Relaxed point defects in MgBeSn2P4 (I-4)

Each is one defect in a periodic cell, named by the atoms that it adds and removes. Nearby atoms may have rearranged, and its site needn't be the most stable one. Unless it was free, the lattice is the bulk crystal's, which may come from another functional.

One interstitial Al atom (AlBe6Mg6P24Sn12, charge +2, atomic moments summing to 0.5 μB), relaxed in r2SCAN:
49
Lattice="2.8063 -8.4188 -5.6701 2.8063 8.4188 -5.6701 8.4188 -2.8063 5.6701" pbc="T T T"
Be 5.667 -2.801 -8.515
Sn 8.425 -0.01 -8.487
P 4.336 -4.088 -7.199
P 6.851 -1.529 -7.193
P 4.388 1.633 -7.156
Mg 8.396 -2.805 -5.7
Sn 5.606 0.013 -5.664
Sn 5.659 -5.681 -5.591
Mg 2.829 -2.797 -5.525
P 9.608 -1.194 -4.207
P 7.136 1.294 -4.155
P 4.058 4.373 -4.161
P 4.059 -6.899 -4.11
P 7.179 -4.328 -4.144
P 12.652 -4.327 -4.129
P 4.11 -1.253 -4.101
Be 8.377 -5.616 -2.866
Be 8.391 0.042 -2.871
Sn 5.567 2.805 -2.871
Be 2.838 -5.584 -2.833
Al 11.237 -5.628 -2.777
Sn 5.645 -2.8 -2.808
Sn 11.19 -2.549 -2.823
Be 2.829 -0.047 -2.798
P 9.725 -4.321 -1.556
P 9.712 1.243 -1.581
P 7.089 4.381 -1.601
P 9.616 -10.081 -1.467
P 7.164 -6.86 -1.548
P 4.093 -4.337 -1.527
P 1.533 -1.274 -1.512
P 7.186 -1.235 -1.518
P 4.081 1.261 -1.514
Sn 8.396 2.819 -0.209
Sn 8.414 -8.398 -0.029
Mg 5.616 -5.616 -0.019
Sn 2.824 -2.803 -0.007
Sn 8.389 -2.769 0.049
Mg 0.035 -0.01 0.014
Mg 5.606 -0.025 -0.013
Mg 11.212 0.038 0.014
P 9.954 -7.18 1.53
P 6.879 -4.095 1.52
P 10.056 -1.61 1.515
P 4.35 -1.524 1.525
P 6.981 1.517 1.54
Sn 8.445 -5.608 2.818
Be 5.595 -2.825 2.784
Sn 8.454 -0.263 2.89

One interstitial B atom (BBe6Mg6P24Sn12, charge +3), loosely relaxed in r2SCAN:
49
Lattice="2.8063 -8.4188 -5.6701 2.8063 8.4188 -5.6701 8.4188 -2.8063 5.6701" pbc="T T T"
Be 5.766 -2.845 -8.605
Sn 8.43 -0.014 -8.499
P 4.258 -4.138 -7.374
P 6.829 -1.543 -7.231
P 4.335 1.565 -7.22
Mg 8.387 -2.801 -5.725
Sn 5.57 -0.001 -5.692
Mg 2.875 8.324 -5.602
Sn 5.726 -5.678 -5.539
P 4.085 -1.303 -4.154
P 9.615 -1.235 -4.209
P 7.135 1.26 -4.2
P 4.122 4.354 -4.247
P 4.055 -6.885 -4.127
P 12.541 -4.44 -4.076
P 7.212 -4.303 -4.115
P 10.166 -6.706 -3.83
B 11.795 -5.943 -3.094
Be 8.378 0.012 -2.895
Sn 5.589 2.79 -2.935
Be 2.81 -5.585 -2.845
Be 8.408 -5.581 -2.77
Sn 5.632 -2.777 -2.806
Sn 11.079 -2.662 -2.772
Be 2.819 -0.079 -2.831
P 9.727 1.229 -1.642
P 7.054 4.368 -1.629
P 7.18 -6.903 -1.548
P 4.119 -4.357 -1.547
P 9.635 -4.291 -1.496
P 1.548 -1.293 -1.516
P 7.159 -1.197 -1.504
P 4.058 1.309 -1.545
P 9.614 -10.148 -1.399
Sn 8.412 2.813 -0.301
Sn 8.424 -8.421 0.003
Mg 5.64 -5.628 -0.026
Mg 11.196 -5.583 -0.017
Sn 2.903 -2.789 -0.04
Sn 8.368 -2.784 0.022
Mg 11.206 0.021 -0.026
Mg 5.631 0.064 0.005
P 9.996 -7.164 1.485
P 6.873 -4.092 1.523
P 10.042 -1.625 1.488
P 4.401 -1.483 1.53
Sn 8.472 -5.608 2.769
Be 5.603 -2.839 2.793
Sn 8.444 -0.404 2.926

One interstitial B atom (BBe6Mg6P24Sn12, charge +1), loosely relaxed in r2SCAN:
49
Lattice="2.8063 -8.4188 -5.6701 2.8063 8.4188 -5.6701 8.4188 -2.8063 5.6701" pbc="T T T"
B 4.983 -3.318 -8.77
Be 6.413 -2.343 -8.356
P 4.107 -4.228 -7.371
P 4.346 1.569 -7.167
P 7.289 -1.197 -6.96
Sn 5.528 -5.627 -5.771
Sn 11.198 -0.044 -5.696
Mg 8.382 2.784 -5.705
Mg 8.503 -2.869 -5.568
Sn 5.613 0.07 -5.625
P 4.028 -6.902 -4.194
P 7.084 -4.398 -4.207
P 4.054 -1.316 -4.231
P 12.763 -4.581 -4.085
P 9.741 -1.315 -4.093
P 7.127 1.306 -4.101
P 3.97 4.445 -4.046
Sn 5.766 -8.24 -2.908
Be 2.786 -5.626 -2.871
Be 8.456 -5.624 -2.929
Sn 5.575 -2.839 -2.891
Be 2.747 -0.066 -2.937
Be 8.406 -0.04 -2.851
Sn 11.178 2.758 -2.922
Be 8.307 5.529 -2.889
Sn 11.275 -2.84 -2.767
Sn 5.53 2.757 -2.79
P 4.033 -4.369 -1.55
P 9.657 -4.359 -1.592
P 1.457 -1.283 -1.61
P 7.106 -1.298 -1.589
P 3.97 1.196 -1.583
P 9.67 1.236 -1.57
P 7.052 4.306 -1.563
P 9.542 -10.145 -1.497
P 7.25 -6.782 -1.533
Mg 11.174 -5.631 -0.083
Sn 2.738 -2.782 -0.08
Sn 8.362 -2.847 -0.076
Mg 5.562 -0.04 -0.081
Sn 8.357 2.752 -0.083
Mg 11.153 0.034 0.024
Mg 11.19 5.488 0.027
P 9.96 -7.184 1.47
P 6.831 -4.1 1.478
P 4.302 -1.559 1.473
P 9.901 -1.6 1.453
P 6.837 1.459 1.462
Sn 8.23 -0.24 2.775

One interstitial B atom (BBe6Mg6P24Sn12, charge -1), loosely relaxed in r2SCAN:
49
Lattice="2.8063 -8.4188 -5.6701 2.8063 8.4188 -5.6701 8.4188 -2.8063 5.6701" pbc="T T T"
Be 5.629 -2.748 -8.541
P 4.451 1.522 -7.303
P 4.343 -3.936 -7.199
P 6.933 -1.509 -7.231
Mg 3.051 2.941 -5.877
Sn 5.582 -5.578 -5.761
Mg 8.464 -2.783 -5.692
Sn 5.675 0.017 -5.668
Mg 8.423 2.879 -5.565
P 4.102 -6.855 -4.193
P 7.076 -4.284 -4.216
P 12.777 -4.307 -4.205
P 4.086 -1.232 -4.178
P 4.122 4.423 -4.182
P 9.36 -6.664 -4.11
P 9.701 -1.255 -4.119
P 7.215 1.259 -4.063
Sn 5.65 -8.363 -2.855
Be 2.84 -5.587 -2.925
Sn 5.5 -2.88 -2.894
Be 2.89 0.064 -2.879
Sn 5.661 2.879 -2.862
Be 8.202 -5.497 -2.826
Sn 11.229 -2.821 -2.836
Be 8.332 -0.195 -2.745
Sn 11.206 2.746 -2.557
P 9.748 -9.808 -1.564
P 9.651 -4.432 -1.637
P 1.652 -1.141 -1.578
P 4.112 1.34 -1.593
P 7.237 4.391 -1.564
P 7.084 -6.82 -1.46
P 4.035 -4.384 -1.494
P 7.026 -1.436 -1.532
P 9.073 0.612 -0.731
Sn 8.417 -2.958 -0.076
Sn 8.458 -8.334 0.033
Mg 11.188 -5.554 0.002
Sn 2.858 -2.686 -0.034
Mg 5.653 0.053 -0.047
Sn 8.276 2.835 0.107
B 9.244 -0.335 0.902
P 10.347 -1.843 1.078
P 9.987 -7.077 1.548
P 4.414 -1.471 1.525
P 6.97 -4.059 1.613
Be 5.709 -2.714 2.809
Sn 8.254 0.366 2.774
Mg 8.458 -2.756 5.582

One interstitial B atom (BBe6Mg6P24Sn12, charge -3), loosely relaxed in r2SCAN:
49
Lattice="2.8063 -8.4188 -5.6701 2.8063 8.4188 -5.6701 8.4188 -2.8063 5.6701" pbc="T T T"
Be 5.617 -2.756 -8.514
P 4.403 1.583 -7.402
P 4.346 -4.105 -7.28
P 6.894 -1.512 -7.172
Mg 3.133 3.127 -5.927
Sn 5.693 -5.586 -5.712
Mg 8.449 -2.842 -5.653
Mg 2.849 -2.725 -5.726
Sn 5.563 0.109 -5.717
Mg 8.415 2.88 -5.592
P 3.51 -0.629 -4.484
P 2.438 1.362 -4.253
P 4.149 -6.858 -4.176
P 12.745 -4.324 -4.157
P 4.187 4.546 -4.174
P 7.157 -4.353 -4.135
P 9.652 -1.232 -4.135
P 7.151 1.279 -4.115
P 9.506 -6.73 -4.007
Sn 5.203 -2.886 -3.306
Be 2.844 -5.566 -2.94
Sn 5.634 2.878 -2.87
Sn 5.667 -8.392 -2.822
Be 8.305 -5.529 -2.756
Sn 11.152 -2.801 -2.829
Be 8.169 -0.201 -2.728
Be 2.971 0.229 -2.574
Sn 11.275 2.774 -2.605
P 6.701 -1.492 -1.817
P 9.725 -9.921 -1.497
P 4.05 -4.386 -1.508
P 9.581 -4.286 -1.498
P 1.677 -1.101 -1.529
P 7.238 4.305 -1.506
P 7.112 -6.848 -1.438
P 4.317 1.328 -1.39
P 9.155 0.45 -0.792
Sn 8.116 -2.712 -0.13
Sn 2.962 -2.655 -0.044
Mg 0.05 0.014 -0.002
Mg 5.878 -0.013 0.023
Sn 8.468 -8.358 0.052
Sn 8.363 2.685 0.102
B 9.138 -0.888 0.703
P 10.045 -7.057 1.481
P 6.953 -4.092 1.612
P 4.49 -1.48 1.577
Sn 8.308 0.034 2.66
Be 5.693 -2.823 2.872

One interstitial B atom (BBe6Mg6P24Sn12, charge -2, atomic moments summing to 0.5 μB), loosely relaxed in r2SCAN:
49
Lattice="2.8063 -8.4188 -5.6701 2.8063 8.4188 -5.6701 8.4188 -2.8063 5.6701" pbc="T T T"
Be 5.62 -2.748 -8.542
P 4.481 1.543 -7.27
P 4.338 -3.933 -7.198
P 6.915 -1.515 -7.227
Mg 3.05 2.946 -5.863
Sn 5.587 -5.583 -5.77
Mg 8.455 -2.763 -5.677
Sn 5.698 0.038 -5.654
Mg 8.417 2.861 -5.563
P 4.091 -6.852 -4.2
P 7.076 -4.291 -4.22
P 12.808 -4.334 -4.215
P 4.089 -1.223 -4.188
P 4.098 4.454 -4.188
P 9.368 -6.659 -4.132
P 9.678 -1.216 -4.123
P 7.261 1.233 -4.038
Sn 5.638 -8.37 -2.857
Be 2.847 -5.588 -2.913
Sn 5.51 -2.869 -2.892
Sn 11.237 -2.81 -2.851
Be 2.891 0.062 -2.881
Sn 5.67 2.889 -2.875
Be 8.205 -5.509 -2.837
Be 8.359 -0.191 -2.719
Sn 11.182 2.725 -2.567
P 9.727 -9.82 -1.56
P 9.64 -4.446 -1.649
P 1.638 -1.143 -1.596
P 4.112 1.329 -1.593
P 7.084 -6.814 -1.475
P 4.037 -4.379 -1.49
P 7.047 -1.443 -1.52
P 7.233 4.426 -1.532
P 9.082 0.597 -0.724
Sn 8.424 -2.984 -0.066
Mg 5.657 0.05 -0.054
Sn 8.448 -8.333 0.031
Mg 11.18 -5.546 -0.004
Sn 2.84 -2.68 -0.037
Sn 8.306 2.839 0.093
B 9.255 -0.329 0.908
P 10.335 -1.859 1.075
P 9.998 -7.088 1.542
P 4.411 -1.473 1.517
P 6.938 -4.06 1.617
Be 5.685 -2.72 2.82
Sn 8.253 0.364 2.766
Mg 8.451 -2.765 5.576

One interstitial B atom (BBe6Mg6P24Sn12, atomic moments summing to 0.5 μB), loosely relaxed in r2SCAN:
49
Lattice="2.8063 -8.4188 -5.6701 2.8063 8.4188 -5.6701 8.4188 -2.8063 5.6701" pbc="T T T"
Be 5.614 -2.755 -8.53
P 4.474 1.497 -7.306
P 4.331 -3.963 -7.209
P 6.924 -1.524 -7.222
Mg 3.136 2.909 -5.85
Sn 5.581 -5.582 -5.752
Mg 8.45 -2.785 -5.68
Sn 5.676 0.001 -5.658
Mg 8.407 2.853 -5.576
P 4.105 -6.858 -4.188
P 7.071 -4.285 -4.205
P 12.764 -4.312 -4.189
P 4.074 -1.237 -4.172
P 4.123 4.415 -4.152
P 9.351 -6.664 -4.117
P 9.694 -1.257 -4.109
P 7.206 1.254 -4.059
Be 2.863 -5.603 -2.9
Sn 5.508 -2.864 -2.888
Be 2.866 0.042 -2.875
Sn 5.634 -8.374 -2.847
Be 8.197 -5.5 -2.819
Sn 11.228 -2.818 -2.83
Sn 5.649 2.853 -2.849
Be 8.34 -0.169 -2.74
Sn 11.297 2.833 -2.727
P 9.751 -9.817 -1.577
P 9.65 -4.43 -1.626
P 4.083 1.321 -1.586
P 7.214 4.388 -1.56
P 7.079 -6.828 -1.465
P 4.045 -4.371 -1.49
P 7.028 -1.405 -1.523
P 1.622 -1.155 -1.524
P 9.198 0.721 -0.79
Sn 8.422 -2.929 -0.096
Sn 8.426 -8.364 0.01
Mg 11.2 -5.559 -0.008
Sn 2.867 -2.717 0.003
Mg 5.62 0.055 -0.042
Sn 8.253 2.861 0.126
B 9.288 -0.3 0.846
P 10.359 -1.819 1.071
P 9.981 -7.12 1.544
P 4.411 -1.472 1.537
P 6.941 -4.044 1.596
Sn 8.245 0.356 2.738
Be 5.686 -2.718 2.833
Mg 8.422 -2.742 5.619

One interstitial B atom (BBe6Mg6P24Sn12, charge +2, atomic moments summing to 0.5 μB), loosely relaxed in r2SCAN:
49
Lattice="2.8063 -8.4188 -5.6701 2.8063 8.4188 -5.6701 8.4188 -2.8063 5.6701" pbc="T T T"
Be 6.306 -2.094 -8.736
P 4.174 -4.23 -7.327
P 4.351 1.555 -7.187
P 7.154 -1.286 -7.064
Sn 5.571 -5.663 -5.73
Sn 11.209 -0.02 -5.677
Mg 8.385 2.801 -5.683
Mg 8.452 -2.856 -5.605
Sn 5.6 0.058 -5.626
P 4.037 -6.9 -4.165
P 7.085 -4.385 -4.187
P 4.051 -1.311 -4.21
P 9.714 -1.305 -4.128
P 7.129 1.3 -4.114
P 12.756 -4.614 -4.047
P 3.941 4.399 -4.046
B 2.194 4.951 -3.199
Sn 5.757 -8.244 -2.861
Be 2.784 -5.613 -2.863
Be 8.436 -5.613 -2.912
Sn 5.566 -2.837 -2.868
Be 2.758 -0.058 -2.921
Be 8.392 -0.048 -2.858
Be 8.352 5.545 -2.863
Sn 5.561 2.748 -2.752
Sn 11.221 -2.817 -2.748
P 9.652 -4.373 -1.571
P 1.456 -1.265 -1.596
P 7.109 -1.301 -1.574
P 3.994 1.186 -1.564
P 9.699 1.211 -1.6
P 9.577 -10.101 -1.476
P 7.242 -6.78 -1.507
P 4.015 -4.368 -1.519
P 7.103 4.315 -1.521
Mg 11.191 -5.621 -0.07
Sn 8.36 -2.849 -0.057
Sn 2.758 -2.734 -0.074
Mg 5.567 -0.065 -0.055
Sn 8.357 2.665 -0.107
Mg 11.151 -0.021 -0.014
Mg 11.206 5.516 0.032
P 9.974 -7.173 1.479
P 6.837 -4.092 1.498
P 4.302 -1.563 1.523
P 9.91 -1.6 1.468
P 6.833 1.467 1.484
Sn 8.393 -5.645 2.742
Sn 8.255 -0.214 2.768

One interstitial N atom (Be6Mg6NP24Sn12, charge -3), loosely relaxed in r2SCAN:
49
Lattice="2.8063 -8.4188 -5.6701 2.8063 8.4188 -5.6701 8.4188 -2.8063 5.6701" pbc="T T T"
Be 5.607 2.825 -8.468
Sn 8.43 -0.001 -8.419
P 6.845 -1.478 -7.177
P 4.336 -4.109 -7.069
P 4.253 1.682 -7.096
Mg 2.835 -2.761 -5.664
Mg 8.436 -2.782 -5.748
Sn 5.609 0.087 -5.678
Sn 5.633 -5.613 -5.611
Mg 8.413 2.81 -5.637
Sn 5.658 5.593 -5.618
P 9.716 -1.274 -4.2
P 4.101 -6.881 -4.09
P 9.464 -6.787 -4.118
P 7.186 -4.285 -4.136
P 12.777 -4.193 -4.121
P 4.104 -1.241 -4.126
P 7.164 1.266 -4.125
P 4.251 4.231 -4.143
Be 2.238 4.986 -3.405
Be 8.466 -0.008 -2.927
Be 8.362 -5.543 -2.807
Sn 5.658 -2.759 -2.844
Sn 11.269 -2.72 -2.825
Be 2.824 -0.098 -2.777
Sn 5.716 2.808 -2.751
Be 8.426 5.61 -2.788
P 9.678 1.29 -1.713
P 9.754 -9.911 -1.607
P 7.161 -6.839 -1.475
P 4.127 -4.31 -1.531
P 9.717 -4.322 -1.545
P 1.543 -1.322 -1.477
P 7.206 -1.225 -1.513
P 4.07 1.264 -1.511
P 7.245 4.312 -1.45
Mg 11.234 -11.164 -0.025
Sn 8.486 -8.432 -0.045
Sn 8.46 -2.822 0.01
Mg 5.609 0.019 0.011
Mg 10.978 0.126 0.16
Sn 8.527 2.653 0.175
N 9.712 1.28 1.287
P 10.006 -7.131 1.5
P 6.875 -4.052 1.512
P 10.003 -1.739 1.597
P 4.378 -1.518 1.568
Sn 8.528 0.159 2.625
Sn 8.418 -5.623 2.786

One interstitial N atom (Be6Mg6NP24Sn12, charge -1), loosely relaxed in r2SCAN:
49
Lattice="2.8063 -8.4188 -5.6701 2.8063 8.4188 -5.6701 8.4188 -2.8063 5.6701" pbc="T T T"
Mg 5.59 0.248 -11.105
Be 5.183 2.624 -8.568
Be 5.627 -2.814 -8.527
P 4.4 -4.116 -7.213
P 6.888 -1.526 -7.243
P 4.157 1.485 -7.032
Sn 5.831 -5.639 -5.806
Mg 2.855 -2.877 -5.655
Mg 8.458 -2.734 -5.71
Sn 5.624 -0.016 -5.677
P 7.299 -4.328 -4.196
P 7.219 1.253 -4.206
P 4.109 4.362 -4.162
N 3 -6.704 -4.076
P 12.773 -4.337 -4.132
P 4.104 -1.321 -4.145
P 9.735 -1.263 -4.138
P 4.591 -6.455 -3.788
Sn 5.768 -8.523 -2.899
Sn 5.628 -2.926 -2.884
Be 8.447 -0.012 -2.856
Sn 5.694 2.814 -2.927
Be 8.442 -5.661 -2.844
Sn 11.196 -2.859 -2.798
Be 2.821 -0.038 -2.843
P 3.979 -4.479 -1.659
P 4.214 1.222 -1.658
P 7.175 -1.333 -1.578
P 9.693 -9.962 -1.498
P 7.202 -6.93 -1.528
P 9.693 -4.429 -1.497
P 9.67 1.311 -1.521
P 7.159 4.357 -1.542
P 1.514 -1.123 -1.394
Mg 5.61 -5.627 -0.113
Sn 2.841 -2.831 -0.076
Sn 8.475 -8.369 0.044
Sn 8.427 -2.842 -0.01
Mg 5.675 -0.044 -0.046
Sn 8.408 2.829 0.014
Mg 11.127 0.055 0.081
P 6.819 -4.06 1.493
P 4.463 -1.639 1.466
P 9.942 -1.571 1.545
P 6.899 1.499 1.521
P 9.885 -7.023 1.612
Be 5.65 -2.819 2.838
Sn 8.375 -5.477 2.882
Sn 8.423 -0.036 2.859

One interstitial N atom (Be6Mg6NP24Sn12, charge +1), loosely relaxed in r2SCAN:
49
Lattice="2.8063 -8.4188 -5.6701 2.8063 8.4188 -5.6701 8.4188 -2.8063 5.6701" pbc="T T T"
Be 5.587 -2.946 -8.522
P 6.804 -1.552 -7.285
P 4.372 -4.202 -7.158
P 4.294 1.55 -7.243
Mg 8.341 -2.816 -5.759
Mg 2.875 -2.846 -5.67
Sn 5.567 -0.014 -5.721
Sn 5.648 -5.723 -5.626
P 4.027 -6.995 -4.157
P 7.161 -4.339 -4.154
P 9.641 -1.282 -4.245
P 7.143 1.27 -4.246
P 4.049 4.347 -4.242
P 10.17 -6.123 -4.078
P 4.114 -1.309 -4.123
P 12.244 -4.791 -3.99
Be 8.399 -0.007 -2.952
Sn 5.542 2.772 -2.958
Sn 5.639 -8.457 -2.876
Be 2.818 -5.647 -2.873
Be 8.436 -5.399 -2.762
Sn 5.671 -2.793 -2.817
Sn 11.109 -2.764 -2.818
Be 2.948 -0.067 -2.74
P 6.998 4.55 -1.852
P 9.705 1.268 -1.692
P 7.253 -6.908 -1.63
P 4.117 -4.376 -1.57
P 9.665 -10.162 -1.457
P 1.539 -1.3 -1.503
P 7.24 -1.243 -1.528
P 9.703 -4.303 -1.417
P 4.271 1.211 -1.406
Sn 8.35 3.002 -0.594
Sn 8.452 -8.459 -0.055
Mg 5.693 -5.642 -0.089
Sn 2.875 -2.83 -0.042
Mg 11.144 0.019 -0.035
Sn 8.493 -2.747 0.062
Mg 11.125 5.349 0.112
Mg 6.01 0.086 0.203
P 4.4 -1.441 1.399
P 10 -7.2 1.469
P 6.913 -4.071 1.461
P 10.152 -1.628 1.591
N 7.472 0.685 1.576
Sn 8.495 -5.61 2.728
Be 5.628 -2.743 2.658
Sn 8.565 -0.33 2.994

One interstitial N atom (Be6Mg6NP24Sn12, charge +3), loosely relaxed in r2SCAN:
49
Lattice="2.8063 -8.4188 -5.6701 2.8063 8.4188 -5.6701 8.4188 -2.8063 5.6701" pbc="T T T"
Mg 5.608 0.006 -11.251
Sn 8.426 -0.019 -8.455
Be 5.642 -2.847 -8.433
Be 5.627 2.743 -8.423
P 4.359 -4.104 -7.149
P 6.912 -1.545 -7.113
P 4.284 1.593 -7.095
Mg 2.882 -2.774 -5.687
Sn 5.61 -5.623 -5.609
Mg 8.449 -2.796 -5.579
Sn 5.581 -0.029 -5.644
Mg 8.449 2.805 -5.61
Sn 5.634 5.594 -5.584
P 4.088 -6.898 -4.069
P 9.659 -6.95 -4.057
P 12.81 -4.391 -4.081
P 7.159 -4.343 -4.095
P 4.085 -1.268 -4.07
P 4.051 4.325 -4.116
P 7.22 1.263 -3.963
P 9.8 -1.094 -3.895
Be 7.876 -0.573 -3.082
Be 8.412 -5.619 -2.813
Sn 5.51 -2.951 -2.789
Be 2.832 0.046 -2.823
Sn 11.289 -2.885 -2.7
Sn 5.567 2.831 -2.707
Be 8.441 5.617 -2.748
P 9.54 1.231 -2.598
P 7.133 -6.856 -1.494
P 9.668 -4.375 -1.485
P 4.06 1.25 -1.46
P 9.688 -9.98 -1.433
P 4.015 -4.428 -1.421
P 6.952 -1.398 -1.438
P 1.612 -1.192 -1.42
P 7.218 4.308 -1.432
N 9.521 1.275 -1.018
Sn 8.46 -8.338 -0.019
Sn 8.444 -2.775 -0.003
Mg 11.011 0.132 -0.006
Mg 5.545 -0.01 0.088
Sn 8.389 2.743 0.15
P 9.951 -1.518 1.549
P 10.049 -7.162 1.566
P 6.904 -4.017 1.551
P 4.357 -1.572 1.624
Sn 8.763 -5.315 2.59
Sn 8.423 -0.031 2.91

One interstitial N atom (Be6Mg6NP24Sn12, charge -2, atomic moments summing to 0.6 μB), loosely relaxed in r2SCAN:
49
Lattice="2.8063 -8.4188 -5.6701 2.8063 8.4188 -5.6701 8.4188 -2.8063 5.6701" pbc="T T T"
Be 5.601 2.822 -8.47
Sn 8.425 -0.003 -8.421
P 6.834 -1.484 -7.194
P 4.254 1.659 -7.117
P 4.338 -4.107 -7.041
Mg 2.822 -8.376 -5.691
Mg 8.415 -2.778 -5.741
Sn 5.61 0.076 -5.686
Sn 5.636 -5.625 -5.591
Mg 2.835 -2.754 -5.642
Sn 5.642 5.609 -5.634
P 9.71 -1.275 -4.197
P 4.089 -6.889 -4.085
P 9.548 -6.808 -4.102
P 7.194 -4.298 -4.125
P 12.776 -4.242 -4.135
P 4.115 -1.238 -4.116
P 7.16 1.282 -4.143
P 4.206 4.252 -4.15
Be 2.239 4.986 -3.364
Be 8.453 0.002 -2.936
Be 8.401 -5.54 -2.803
Sn 5.657 -2.77 -2.831
Sn 11.257 -2.742 -2.827
Be 2.85 -0.072 -2.779
Sn 5.679 2.791 -2.767
Be 8.428 5.599 -2.799
P 9.684 1.306 -1.728
P 9.729 -9.938 -1.578
P 7.176 -6.841 -1.497
P 4.111 -4.314 -1.524
P 9.723 -4.317 -1.526
P 1.547 -1.298 -1.5
P 7.205 -1.214 -1.519
P 4.08 1.259 -1.488
P 7.207 4.311 -1.472
Sn 8.475 -8.425 -0.036
Mg 5.621 -5.599 0.016
Sn 8.462 -2.79 0.005
Mg 5.628 0.009 0.026
Mg 10.991 0.137 0.099
Sn 8.524 2.679 0.088
N 9.695 1.272 1.331
P 10.003 -7.135 1.504
P 6.889 -4.039 1.502
P 10.017 -1.682 1.597
P 4.366 -1.525 1.568
Sn 8.521 0.11 2.72
Sn 8.437 -5.598 2.767

One interstitial N atom (Be6Mg6NP24Sn12, atomic moments summing to 0.5 μB), relaxed in r2SCAN:
49
Lattice="2.8063 -8.4188 -5.6701 2.8063 8.4188 -5.6701 8.4188 -2.8063 5.6701" pbc="T T T"
Be 5.603 -2.878 -8.535
P 4.335 -4.183 -7.252
P 6.851 -1.541 -7.234
P 4.333 1.568 -7.214
Sn 5.661 -5.662 -5.694
Mg 2.847 -2.855 -5.725
Mg 8.424 -2.768 -5.72
Sn 5.605 0.01 -5.7
Mg 2.874 8.355 -5.632
P 9.6 -6.413 -4.257
P 4.096 -6.881 -4.156
P 7.142 -4.291 -4.191
P 4.092 -1.299 -4.183
P 9.712 -1.262 -4.179
P 7.171 1.263 -4.183
P 4.078 4.31 -4.167
P 12.793 -4.359 -4.139
Sn 5.62 -8.441 -2.873
Be 2.822 -5.61 -2.86
Sn 5.625 -2.796 -2.869
Sn 11.25 -2.801 -2.866
Be 8.439 0.003 -2.883
Sn 5.624 2.783 -2.863
Be 8.311 -5.474 -2.814
Be 2.924 -0.074 -2.811
P 7.123 4.47 -1.682
P 7.186 -6.909 -1.573
P 4.107 -4.361 -1.551
P 9.723 -4.366 -1.559
P 7.225 -1.306 -1.58
P 9.681 -10.121 -1.463
P 1.575 -1.295 -1.54
P 4.211 1.195 -1.466
P 9.664 1.305 -1.547
Sn 8.444 3.021 -0.174
Sn 8.47 -8.441 -0.038
Mg 5.655 -5.631 -0.041
Sn 2.826 -2.843 -0.016
Sn 8.493 -2.83 -0.022
Mg 11.185 0.011 -0.013
Mg 5.851 -0.092 0.082
P 9.984 -7.151 1.499
P 6.91 -4.069 1.476
P 10.112 -1.668 1.518
P 4.345 -1.513 1.457
N 7.253 0.458 1.51
Be 5.621 -2.773 2.726
Sn 8.437 -5.612 2.803
Sn 8.524 -0.332 2.893

One interstitial N atom (Be6Mg6NP24Sn12, charge +2, atomic moments summing to 0.6 μB), loosely relaxed in r2SCAN:
49
Lattice="2.8063 -8.4188 -5.6701 2.8063 8.4188 -5.6701 8.4188 -2.8063 5.6701" pbc="T T T"
Be 5.619 -2.969 -8.51
Sn 8.43 -0.051 -8.539
P 6.795 -1.555 -7.278
P 4.309 1.539 -7.252
P 4.378 -4.204 -7.168
Mg 2.877 -2.849 -5.679
Mg 8.335 -2.803 -5.748
Sn 5.56 -0.02 -5.711
Sn 5.65 -5.727 -5.625
P 9.644 -1.268 -4.259
P 7.129 -4.311 -4.16
P 7.142 1.255 -4.24
P 4.056 4.321 -4.229
P 4.038 -6.979 -4.142
P 10.181 -6.038 -4.055
P 4.094 -1.306 -4.123
P 12.224 -4.832 -3.945
Be 8.391 -0.017 -2.952
Be 2.824 -5.643 -2.868
Sn 5.545 2.737 -2.949
Sn 5.645 -2.774 -2.803
Sn 11.103 -2.734 -2.826
Be 8.329 -5.379 -2.749
Be 2.931 -0.071 -2.737
P 6.991 4.522 -1.819
P 9.723 1.241 -1.701
P 7.231 -6.913 -1.628
P 4.112 -4.379 -1.565
P 9.676 -10.117 -1.495
P 9.713 -4.327 -1.462
P 1.544 -1.319 -1.503
P 7.231 -1.233 -1.51
P 4.259 1.192 -1.394
Sn 8.485 3.056 -0.634
Sn 8.458 -8.44 -0.059
Mg 5.672 -5.651 -0.082
Sn 2.867 -2.851 -0.031
Sn 8.472 -2.782 0.036
Mg 11.172 0.002 -0.045
Mg 11.187 5.435 0.066
Mg 5.969 0.072 0.236
P 4.383 -1.483 1.438
P 10.014 -7.202 1.464
P 6.912 -4.094 1.462
P 10.146 -1.656 1.545
N 7.443 0.778 1.587
Sn 8.514 -5.618 2.713
Be 5.649 -2.772 2.675
Sn 8.611 -0.319 2.953

One interstitial Co atom (Be6CoMg6P24Sn12, charge +3, atomic moments summing to 3.1 μB), loosely relaxed in r2SCAN:
49
Lattice="2.8063 -8.4188 -5.6701 2.8063 8.4188 -5.6701 8.4188 -2.8063 5.6701" pbc="T T T"
Mg 5.613 -0.008 -11.308
Be 5.622 -2.787 -8.498
P 4.309 -4.145 -7.253
P 6.831 -1.502 -7.198
P 4.358 1.618 -7.164
Mg 8.372 -2.778 -5.69
Mg 8.397 2.809 -5.663
Sn 5.637 -5.661 -5.568
Mg 2.813 -2.784 -5.574
Sn 5.591 0.032 -5.647
P 9.607 -1.175 -4.212
P 4.029 -6.881 -4.105
P 9.795 -6.878 -4.086
P 7.151 -4.299 -4.126
P 12.611 -4.348 -4.077
P 4.095 -1.256 -4.107
P 7.114 1.303 -4.128
P 4.038 4.382 -4.147
Sn 11.178 -2.548 -2.85
Sn 5.561 2.835 -2.856
Sn 5.61 -8.407 -2.825
Be 2.806 -5.574 -2.824
Be 8.376 -5.598 -2.849
Sn 5.602 -2.795 -2.779
Be 2.813 -0.027 -2.787
Be 8.38 0.046 -2.849
Co 11.218 -5.63 -2.732
P 9.72 -4.276 -1.602
P 9.7 1.254 -1.565
P 7.084 4.395 -1.565
P 9.625 -10.017 -1.476
P 7.147 -6.835 -1.539
P 4.062 -4.334 -1.502
P 1.518 -1.261 -1.495
P 7.182 -1.258 -1.516
P 4.054 1.302 -1.516
Sn 8.395 2.821 -0.171
Sn 8.406 -8.364 -0.018
Sn 2.808 -2.781 0.015
Mg 5.59 -0.007 -0.012
Mg 11.207 0.044 0.011
Sn 8.368 -2.794 0.064
P 9.949 -7.147 1.528
P 6.864 -4.101 1.542
P 10.038 -1.602 1.497
P 4.346 -1.508 1.542
Sn 8.437 -5.601 2.835
Be 5.59 -2.803 2.813
Sn 8.436 -0.236 2.843
